Relaxed structures from a DFT study of H2 adsorbed on Rh(111) precovered with 7.9 O per nm²

They can include metastable forms and reference structures, such as a clean host or a free molecule. Learned potentials proposed many of the starting structures, and made any amorphous part.

A slab (H2O8Rh64), relaxed in rev-vdW-DF2 with the first 32 atoms held:
74
Lattice="10.7803 0 0 -5.3901 9.336 0 0 0 22.5" pbc="T T F"
Rh 0 1.556 6
Rh 2.695 1.556 6
Rh 5.39 1.556 6
Rh 8.085 1.556 6
Rh -1.347 3.89 6
Rh 1.347 3.89 6
Rh 4.043 3.89 6
Rh 6.738 3.89 6
Rh -2.695 6.224 6
Rh 0 6.224 6
Rh 2.695 6.224 6
Rh 5.39 6.224 6
Rh -4.043 8.558 6
Rh -1.348 8.558 6
Rh 1.348 8.558 6
Rh 4.043 8.558 6
Rh 1.347 0.778 8.2
Rh 4.043 0.778 8.2
Rh 6.738 0.778 8.2
Rh 9.433 0.778 8.2
Rh 0 3.112 8.2
Rh 2.695 3.112 8.2
Rh 5.39 3.112 8.2
Rh 8.085 3.112 8.2
Rh -1.347 5.446 8.2
Rh 1.347 5.446 8.2
Rh 4.043 5.446 8.2
Rh 6.738 5.446 8.2
Rh -2.695 7.78 8.2
Rh 0 7.78 8.2
Rh 2.695 7.78 8.2
Rh 5.39 7.78 8.2
Rh 9.431 2.333 10.328
Rh 5.383 4.666 10.348
Rh 1.35 7.005 10.345
Rh 6.733 7.002 10.345
Rh 5.398 0.003 10.373
Rh 8.084 0.003 10.399
Rh 1.334 2.334 10.387
Rh 4.043 2.335 10.354
Rh 6.74 2.34 10.369
Rh -2.697 4.671 10.375
Rh 0.013 4.667 10.411
Rh 2.7 4.679 10.374
Rh -1.341 6.996 10.362
Rh 4.05 6.992 10.41
Rh -2.703 9.329 10.402
Rh 5.385 9.33 10.369
Rh 6.729 3.884 12.55
Rh -1.348 8.606 12.531
Rh 2.729 1.548 12.553
Rh 5.432 1.545 12.636
Rh 8.068 1.601 12.566
Rh -1.37 3.921 12.569
Rh 1.36 3.856 12.643
Rh -2.679 6.213 12.55
Rh 4.056 8.565 12.629
Rh -0.018 1.592 12.676
Rh 4.049 3.887 12.664
Rh -0.08 6.213 12.701
Rh 5.395 6.193 12.702
Rh 2.686 6.255 12.709
Rh -3.981 8.616 12.66
Rh 1.347 8.597 12.695
O -3.914 7.003 13.833
O 0.017 0.021 13.87
O 9.313 2.442 13.855
O 2.715 2.994 13.882
O 5.456 4.578 13.883
O 1.302 5.403 13.869
O 2.741 7.848 13.905
O -0.127 7.855 13.87
H 4.981 1.425 14.314
H 5.812 1.684 14.326

A slab (H2O8Rh64), relaxed in rev-vdW-DF2 with the first 32 atoms held:
74
Lattice="10.7803 0 0 -5.3901 9.336 0 0 0 22.5" pbc="T T F"
Rh 0 1.556 6
Rh 2.695 1.556 6
Rh 5.39 1.556 6
Rh 8.085 1.556 6
Rh -1.347 3.89 6
Rh 1.347 3.89 6
Rh 4.043 3.89 6
Rh 6.738 3.89 6
Rh -2.695 6.224 6
Rh 0 6.224 6
Rh 2.695 6.224 6
Rh 5.39 6.224 6
Rh -4.043 8.558 6
Rh -1.348 8.558 6
Rh 1.348 8.558 6
Rh 4.043 8.558 6
Rh 1.347 0.778 8.2
Rh 4.043 0.778 8.2
Rh 6.738 0.778 8.2
Rh 9.433 0.778 8.2
Rh 0 3.112 8.2
Rh 2.695 3.112 8.2
Rh 5.39 3.112 8.2
Rh 8.085 3.112 8.2
Rh -1.347 5.446 8.2
Rh 1.347 5.446 8.2
Rh 4.043 5.446 8.2
Rh 6.738 5.446 8.2
Rh -2.695 7.78 8.2
Rh 0 7.78 8.2
Rh 2.695 7.78 8.2
Rh 5.39 7.78 8.2
Rh -1.343 2.345 10.338
Rh 4.042 2.329 10.346
Rh 2.698 4.668 10.339
Rh 1.352 7.002 10.335
Rh 6.734 7 10.34
Rh 5.379 0.002 10.376
Rh 8.081 0.003 10.383
Rh 1.336 2.334 10.385
Rh 6.739 2.337 10.398
Rh -2.695 4.683 10.37
Rh 0.001 4.67 10.413
Rh 5.386 4.661 10.394
Rh -1.35 6.987 10.388
Rh 4.04 7 10.4
Rh -5.382 9.333 10.362
Rh -2.696 9.331 10.393
Rh -0.007 1.544 12.591
Rh 5.388 1.538 12.638
Rh 8.069 1.534 12.63
Rh 2.671 1.554 12.552
Rh 4.024 3.842 12.584
Rh -1.347 3.916 12.613
Rh 6.69 3.851 12.627
Rh 2.686 6.21 12.591
Rh 3.949 8.535 12.633
Rh -1.357 8.602 12.618
Rh 1.342 8.568 12.555
Rh 1.296 3.833 12.683
Rh -2.707 6.229 12.712
Rh -0.019 6.194 12.683
Rh 5.299 6.151 12.655
Rh -4.044 8.587 12.66
O 9.462 0.791 13.849
O 8.118 3.126 13.832
O 0.058 7.847 13.839
O 5.315 7.759 13.815
O 2.736 3.035 13.866
O 1.408 5.449 13.864
O 6.659 5.382 13.866
O -2.68 7.853 13.878
H 5.751 1.351 14.327
H 4.962 1.71 14.32

A slab (H2O8Rh64), relaxed in rev-vdW-DF2 with the first 32 atoms held:
74
Lattice="10.7803 0 0 -5.3901 9.336 0 0 0 22.5" pbc="T T F"
Rh 0 1.556 6
Rh 2.695 1.556 6
Rh 5.39 1.556 6
Rh 8.085 1.556 6
Rh -1.347 3.89 6
Rh 1.347 3.89 6
Rh 4.043 3.89 6
Rh 6.738 3.89 6
Rh -2.695 6.224 6
Rh 0 6.224 6
Rh 2.695 6.224 6
Rh 5.39 6.224 6
Rh -4.043 8.558 6
Rh -1.348 8.558 6
Rh 1.348 8.558 6
Rh 4.043 8.558 6
Rh 1.347 0.778 8.2
Rh 4.043 0.778 8.2
Rh 6.738 0.778 8.2
Rh 9.433 0.778 8.2
Rh 0 3.112 8.2
Rh 2.695 3.112 8.2
Rh 5.39 3.112 8.2
Rh 8.085 3.112 8.2
Rh -1.347 5.446 8.2
Rh 1.347 5.446 8.2
Rh 4.043 5.446 8.2
Rh 6.738 5.446 8.2
Rh -2.695 7.78 8.2
Rh 0 7.78 8.2
Rh 2.695 7.78 8.2
Rh 5.39 7.78 8.2
Rh 2.691 4.663 10.334
Rh 5.39 4.663 10.331
Rh -2.695 9.332 10.339
Rh -0.002 9.332 10.34
Rh 0 0.009 10.363
Rh 8.086 0.008 10.365
Rh -1.346 2.338 10.365
Rh 1.351 2.338 10.401
Rh 4.045 2.329 10.415
Rh 6.737 2.337 10.401
Rh -2.694 4.667 10.35
Rh -0.004 4.667 10.353
Rh -4.043 7.01 10.401
Rh -1.344 7.008 10.405
Rh 1.354 7.01 10.393
Rh 4.043 7.004 10.404
Rh -0.028 1.617 12.627
Rh 8.106 1.607 12.636
Rh 1.366 3.927 12.584
Rh 4.041 3.881 12.6
Rh 6.716 3.923 12.581
Rh 2.682 6.272 12.64
Rh 5.408 6.274 12.641
Rh 4.042 8.544 12.623
Rh -4.063 8.592 12.581
Rh -1.351 8.582 12.598
Rh 1.36 8.59 12.583
Rh 2.679 1.622 12.675
Rh 5.409 1.619 12.675
Rh -1.35 3.898 12.651
Rh -2.703 6.315 12.665
Rh 0.009 6.314 12.661
O 4.044 5.41 13.827
O 1.299 0.757 13.86
O 4.041 0.753 13.854
O 6.78 0.752 13.868
O -1.354 2.362 13.929
O 1.348 5.429 13.855
O 6.739 5.424 13.852
O -1.345 5.5 13.855
H 3.6 8.54 14.317
H 4.458 8.622 14.322

A slab (H2O8Rh64), relaxed in rev-vdW-DF2 with the first 32 atoms held:
74
Lattice="10.7803 0 0 -5.3901 9.336 0 0 0 22.5" pbc="T T F"
Rh 0 1.556 6
Rh 2.695 1.556 6
Rh 5.39 1.556 6
Rh 8.085 1.556 6
Rh -1.347 3.89 6
Rh 1.347 3.89 6
Rh 4.043 3.89 6
Rh 6.738 3.89 6
Rh -2.695 6.224 6
Rh 0 6.224 6
Rh 2.695 6.224 6
Rh 5.39 6.224 6
Rh -4.043 8.558 6
Rh -1.348 8.558 6
Rh 1.348 8.558 6
Rh 4.043 8.558 6
Rh 1.347 0.778 8.2
Rh 4.043 0.778 8.2
Rh 6.738 0.778 8.2
Rh 9.433 0.778 8.2
Rh 0 3.112 8.2
Rh 2.695 3.112 8.2
Rh 5.39 3.112 8.2
Rh 8.085 3.112 8.2
Rh -1.347 5.446 8.2
Rh 1.347 5.446 8.2
Rh 4.043 5.446 8.2
Rh 6.738 5.446 8.2
Rh -2.695 7.78 8.2
Rh 0 7.78 8.2
Rh 2.695 7.78 8.2
Rh 5.39 7.78 8.2
Rh -1.347 2.338 10.312
Rh 1.348 7.005 10.338
Rh 0.005 0 10.392
Rh 5.395 0.002 10.4
Rh 8.091 0.005 10.398
Rh 1.342 2.335 10.375
Rh 4.051 2.335 10.365
Rh 6.751 2.343 10.384
Rh -2.696 4.674 10.39
Rh 0.008 4.667 10.409
Rh 2.703 4.676 10.378
Rh 5.383 4.671 10.355
Rh -1.341 6.991 10.36
Rh 4.038 6.995 10.374
Rh 6.733 6.996 10.353
Rh -2.687 9.334 10.384
Rh 6.729 3.919 12.548
Rh 2.679 1.549 12.556
Rh 5.425 1.536 12.621
Rh -0.038 1.586 12.585
Rh 8.1 1.593 12.577
Rh 1.36 3.845 12.642
Rh -1.38 3.9 12.583
Rh -2.665 6.196 12.59
Rh -1.385 8.604 12.622
Rh 1.366 8.615 12.639
Rh 4.06 8.58 12.62
Rh 4.071 3.871 12.685
Rh -0.025 6.183 12.684
Rh 2.682 6.226 12.709
Rh 5.372 6.191 12.696
Rh -4.04 8.603 12.651
O -2.699 7.716 13.843
O -0.025 7.835 13.823
O -1.37 2.373 13.865
O 2.709 2.989 13.883
O 5.484 4.606 13.914
O 1.309 5.376 13.878
O 5.402 7.815 13.862
O 2.715 7.862 13.862
H 5.008 1.472 14.314
H 5.85 1.691 14.305

A slab (H2O8Rh64), relaxed in rev-vdW-DF2 with the first 32 atoms held:
74
Lattice="10.7803 0 0 -5.3901 9.336 0 0 0 22.5" pbc="T T F"
Rh 0 1.556 6
Rh 2.695 1.556 6
Rh 5.39 1.556 6
Rh 8.085 1.556 6
Rh -1.347 3.89 6
Rh 1.347 3.89 6
Rh 4.043 3.89 6
Rh 6.738 3.89 6
Rh -2.695 6.224 6
Rh 0 6.224 6
Rh 2.695 6.224 6
Rh 5.39 6.224 6
Rh -4.043 8.558 6
Rh -1.348 8.558 6
Rh 1.348 8.558 6
Rh 4.043 8.558 6
Rh 1.347 0.778 8.2
Rh 4.043 0.778 8.2
Rh 6.738 0.778 8.2
Rh 9.433 0.778 8.2
Rh 0 3.112 8.2
Rh 2.695 3.112 8.2
Rh 5.39 3.112 8.2
Rh 8.085 3.112 8.2
Rh -1.347 5.446 8.2
Rh 1.347 5.446 8.2
Rh 4.043 5.446 8.2
Rh 6.738 5.446 8.2
Rh -2.695 7.78 8.2
Rh 0 7.78 8.2
Rh 2.695 7.78 8.2
Rh 5.39 7.78 8.2
Rh 1.346 2.332 10.339
Rh 4.041 2.332 10.339
Rh 6.736 2.332 10.339
Rh 9.431 2.332 10.339
Rh -1.349 7 10.339
Rh 1.346 7 10.339
Rh 4.041 7 10.339
Rh 6.736 7 10.339
Rh 0.001 0.005 10.402
Rh 2.697 0.005 10.402
Rh 5.392 0.005 10.402
Rh 8.087 0.005 10.402
Rh -2.694 4.673 10.402
Rh 0.001 4.673 10.401
Rh 2.697 4.673 10.401
Rh 5.392 4.673 10.402
Rh -0.002 1.589 12.595
Rh 2.693 1.589 12.596
Rh 5.388 1.589 12.595
Rh 8.083 1.589 12.596
Rh -2.697 6.257 12.596
Rh -0.002 6.256 12.595
Rh 2.692 6.256 12.595
Rh 5.388 6.257 12.596
Rh -1.345 3.986 12.661
Rh 1.35 3.985 12.657
Rh 4.045 3.986 12.661
Rh 6.74 3.986 12.661
Rh -4.04 8.654 12.661
Rh -1.345 8.654 12.661
Rh 1.35 8.654 12.66
Rh 4.045 8.654 12.661
O 0.003 3.104 13.841
O 2.696 3.104 13.841
O 5.392 3.103 13.841
O 8.087 3.103 13.842
O -2.693 7.771 13.842
O 0.002 7.771 13.842
O 2.697 7.77 13.842
O 5.392 7.771 13.842
H 1.252 5.046 15.977
H 1.255 5.798 15.958

A slab (H2O8Rh64), relaxed in rev-vdW-DF2 with the first 32 atoms held:
74
Lattice="10.7803 0 0 -5.3901 9.336 0 0 0 22.5" pbc="T T F"
Rh 0 1.556 6
Rh 2.695 1.556 6
Rh 5.39 1.556 6
Rh 8.085 1.556 6
Rh -1.348 3.89 6
Rh 1.348 3.89 6
Rh 4.043 3.89 6
Rh 6.738 3.89 6
Rh -2.695 6.224 6
Rh 0 6.224 6
Rh 2.695 6.224 6
Rh 5.39 6.224 6
Rh -4.043 8.558 6
Rh -1.348 8.558 6
Rh 1.348 8.558 6
Rh 4.043 8.558 6
Rh 1.348 0.778 8.2
Rh 4.043 0.778 8.2
Rh 6.738 0.778 8.2
Rh 9.433 0.778 8.2
Rh 0 3.112 8.2
Rh 2.695 3.112 8.2
Rh 5.39 3.112 8.2
Rh 8.085 3.112 8.2
Rh -1.348 5.446 8.2
Rh 1.348 5.446 8.2
Rh 4.043 5.446 8.2
Rh 6.738 5.446 8.2
Rh -2.695 7.78 8.2
Rh 0 7.78 8.2
Rh 2.695 7.78 8.2
Rh 5.39 7.78 8.2
Rh -0.002 4.666 10.338
Rh 2.694 4.666 10.339
Rh 5.389 4.666 10.339
Rh 8.084 4.666 10.339
Rh -2.697 9.334 10.339
Rh -0.001 9.334 10.338
Rh 2.694 9.334 10.339
Rh 5.389 9.334 10.339
Rh -1.346 2.338 10.402
Rh 1.349 2.339 10.402
Rh 4.044 2.339 10.401
Rh 6.739 2.339 10.401
Rh -4.041 7.007 10.401
Rh -1.346 7.006 10.401
Rh 1.349 7.006 10.401
Rh 4.044 7.007 10.402
Rh -1.35 3.923 12.595
Rh 1.345 3.923 12.595
Rh 4.04 3.923 12.595
Rh 6.735 3.923 12.595
Rh -4.045 8.591 12.595
Rh -1.349 8.59 12.594
Rh 1.345 8.59 12.594
Rh 4.04 8.591 12.595
Rh 0.003 1.652 12.661
Rh 2.698 1.652 12.661
Rh 5.393 1.652 12.66
Rh 8.088 1.652 12.66
Rh -2.692 6.32 12.66
Rh 0.003 6.319 12.656
Rh 2.698 6.32 12.66
Rh 5.393 6.32 12.66
O 1.35 0.769 13.841
O 4.045 0.768 13.841
O 6.74 0.769 13.841
O 9.435 0.769 13.841
O -1.345 5.438 13.841
O 1.349 5.438 13.841
O 4.045 5.437 13.841
O 6.74 5.437 13.841
H 0.104 7.381 15.978
H 0.099 8.133 15.958

A slab (H2O8Rh64), relaxed in rev-vdW-DF2 with the first 32 atoms held:
74
Lattice="10.7803 0 0 -5.3901 9.336 0 0 0 22.5" pbc="T T F"
Rh 0 1.556 6
Rh 2.695 1.556 6
Rh 5.39 1.556 6
Rh 8.085 1.556 6
Rh -1.347 3.89 6
Rh 1.347 3.89 6
Rh 4.043 3.89 6
Rh 6.738 3.89 6
Rh -2.695 6.224 6
Rh 0 6.224 6
Rh 2.695 6.224 6
Rh 5.39 6.224 6
Rh -4.043 8.558 6
Rh -1.348 8.558 6
Rh 1.348 8.558 6
Rh 4.043 8.558 6
Rh 1.347 0.778 8.2
Rh 4.043 0.778 8.2
Rh 6.738 0.778 8.2
Rh 9.433 0.778 8.2
Rh 0 3.112 8.2
Rh 2.695 3.112 8.2
Rh 5.39 3.112 8.2
Rh 8.085 3.112 8.2
Rh -1.347 5.446 8.2
Rh 1.347 5.446 8.2
Rh 4.043 5.446 8.2
Rh 6.738 5.446 8.2
Rh -2.695 7.78 8.2
Rh 0 7.78 8.2
Rh 2.695 7.78 8.2
Rh 5.39 7.78 8.2
Rh -1.341 2.345 10.34
Rh 4.041 2.329 10.34
Rh 2.695 4.67 10.342
Rh 1.351 6.999 10.336
Rh 6.734 6.999 10.341
Rh 8.086 0.001 10.383
Rh 1.333 2.335 10.386
Rh 6.743 2.337 10.387
Rh -2.694 4.683 10.371
Rh 0 4.669 10.415
Rh 5.386 4.665 10.395
Rh -1.351 6.985 10.39
Rh 4.039 6.999 10.401
Rh -5.381 9.334 10.363
Rh -2.698 9.327 10.393
Rh -0.009 9.332 10.361
Rh 5.381 1.545 12.541
Rh -0.01 1.548 12.592
Rh 2.678 1.55 12.559
Rh 8.045 1.53 12.636
Rh 4.032 3.833 12.588
Rh 6.676 3.846 12.634
Rh -1.356 3.912 12.613
Rh 2.68 6.209 12.594
Rh 3.944 8.535 12.633
Rh -1.358 8.624 12.632
Rh 1.333 8.587 12.555
Rh 1.296 3.833 12.688
Rh -2.703 6.227 12.708
Rh -0.021 6.201 12.685
Rh 5.295 6.154 12.656
Rh -4.048 8.588 12.66
O 9.45 0.794 13.843
O 8.103 3.121 13.834
O 5.31 7.762 13.817
O 0.056 7.864 13.841
O 2.748 3.028 13.865
O 1.403 5.45 13.867
O 6.658 5.384 13.863
O -2.682 7.852 13.876
H 5.697 1.789 15.362
H 5.15 1.282 15.487

A slab (H2O8Rh64), relaxed in rev-vdW-DF2 with the first 32 atoms held:
74
Lattice="10.7803 0 0 -5.3901 9.336 0 0 0 22.5" pbc="T T F"
Rh 0 1.556 6
Rh 2.695 1.556 6
Rh 5.39 1.556 6
Rh 8.085 1.556 6
Rh -1.347 3.89 6
Rh 1.347 3.89 6
Rh 4.043 3.89 6
Rh 6.738 3.89 6
Rh -2.695 6.224 6
Rh 0 6.224 6
Rh 2.695 6.224 6
Rh 5.39 6.224 6
Rh -4.043 8.558 6
Rh -1.348 8.558 6
Rh 1.348 8.558 6
Rh 4.043 8.558 6
Rh 1.347 0.778 8.2
Rh 4.043 0.778 8.2
Rh 6.738 0.778 8.2
Rh 9.433 0.778 8.2
Rh 0 3.112 8.2
Rh 2.695 3.112 8.2
Rh 5.39 3.112 8.2
Rh 8.085 3.112 8.2
Rh -1.347 5.446 8.2
Rh 1.347 5.446 8.2
Rh 4.043 5.446 8.2
Rh 6.738 5.446 8.2
Rh -2.695 7.78 8.2
Rh 0 7.78 8.2
Rh 2.695 7.78 8.2
Rh 5.39 7.78 8.2
Rh -1.344 2.339 10.314
Rh 1.349 7.002 10.341
Rh 0.004 0 10.393
Rh 8.095 0.002 10.397
Rh 1.339 2.336 10.377
Rh 4.049 2.334 10.358
Rh 6.75 2.344 10.37
Rh -2.696 4.675 10.391
Rh 0.009 4.666 10.41
Rh 2.703 4.676 10.381
Rh 5.382 4.674 10.357
Rh -1.342 6.989 10.361
Rh 4.038 6.994 10.376
Rh 6.734 6.996 10.355
Rh -2.689 9.332 10.384
Rh 0.006 9.333 10.388
Rh 5.435 1.543 12.527
Rh -0.04 1.586 12.583
Rh 2.691 1.551 12.558
Rh 8.071 1.596 12.585
Rh 1.363 3.847 12.647
Rh -1.377 3.902 12.58
Rh 6.727 3.909 12.554
Rh -2.662 6.199 12.591
Rh -1.383 8.63 12.634
Rh 4.06 8.581 12.62
Rh 4.083 3.858 12.701
Rh -0.026 6.193 12.687
Rh 2.679 6.226 12.714
Rh 5.371 6.185 12.701
Rh -4.04 8.604 12.651
Rh 1.363 8.634 12.651
O -2.695 7.726 13.84
O -0.026 7.853 13.828
O 9.398 2.365 13.854
O 2.717 2.985 13.887
O 5.494 4.6 13.922
O 1.306 5.381 13.882
O 5.404 7.811 13.862
O 2.714 7.867 13.861
H 5.585 1.924 15.413
H 5.098 1.347 15.456
